Relaxed crystal structures

Eu2I3Br (P21/m), relaxed in r2SCAN+rVV10:
{"group": "P2_1/m", "cell": {"a": 8.631, "b": 4.574, "c": 10.477, "beta": 87.84}, "sites": [["Eu", "2e", 0.292, 0.25, 0.1665], ["Eu", "2e", 0.7909, 0.25, 0.3664], ["Br", "2e", 0.1507, 0.25, 0.4465], ["I", "2e", 0.6637, 0.25, 0.062], ["I", "2e", 0.0006, 0.25, 0.8126], ["I", "2e", 0.5124, 0.25, 0.6595]]}

EuICl (Pnma), relaxed in r2SCAN+rVV10:
{"group": "Pnma", "cell": {"a": 8.128, "b": 4.645, "c": 9.381}, "sites": [["Eu", "4c", 0.2835, 0.25, 0.1227], ["Cl", "4c", 0.1435, 0.25, 0.4359], ["I", "4c", 0.026, 0.25, 0.8312]]}

Eu2I3Br (Pmc21), relaxed in r2SCAN+rVV10:
{"group": "Pmc2_1", "cell": {"a": 4.555, "b": 10.459, "c": 8.688}, "sites": [["Eu", "2a", 0, 0.9138, 0.292], ["Br", "2a", 0, 0.1906, 0.1545], ["I", "2a", 0, 0.5775, -0.0013], ["Eu", "2b", 0.5, 0.6094, 0.7086], ["I", "2b", 0.5, 0.305, 0.84], ["I", "2b", 0.5, 0.9205, 0.9905]]}

Eu2I3Cl (Pmc21), relaxed in r2SCAN+rVV10:
{"group": "Pmc2_1", "cell": {"a": 4.7, "b": 9.866, "c": 8.546}, "sites": [["Eu", "2a", 0, 0.8997, 0.295], ["Cl", "2a", 0, 0.1832, 0.1772], ["I", "2a", 0, 0.5915, 0.0429], ["Eu", "2b", 0.5, 0.6398, 0.7606], ["I", "2b", 0.5, 0.314, 0.8809], ["I", "2b", 0.5, 0.9235, 0.9986]]}

Eu4I5Br3 (Pm), relaxed in r2SCAN+rVV10:
{"group": "Pm", "cell": {"a": 8.454, "b": 4.747, "c": 9.888, "beta": 89.73}, "sites": [["Eu", "1a", 0.278, 0, 0.142], ["Br", "1a", 0.1588, 0, 0.4507], ["I", "1a", 0.0379, 0, 0.8401], ["Eu", "1a", 0.7902, 0, 0.3894], ["I", "1a", 0.6604, 0, 0.0768], ["I", "1a", 0.5406, 0, 0.6763], ["Eu", "1b", 0.7388, 0.5, 0.8636], ["Br", "1b", 0.8718, 0.5, 0.5727], ["I", "1b", 0.9966, 0.5, 0.1831], ["Eu", "1b", 0.2398, 0.5, 0.6405], ["Br", "1b", 0.3627, 0.5, 0.9427], ["I", "1b", 0.4857, 0.5, 0.3504]]}

TlEuI3 (Cmcm), relaxed in r2SCAN+rVV10:
{"group": "Cmcm", "cell": {"a": 4.643, "b": 15.022, "c": 11.806}, "sites": [["Eu", "4a", 0, 0, 0], ["Tl", "4c", 0, 0.2499, 0.25], ["I", "4c", 0, 0.9191, 0.25], ["I", "8f", 0, 0.6422, 0.0593]]}
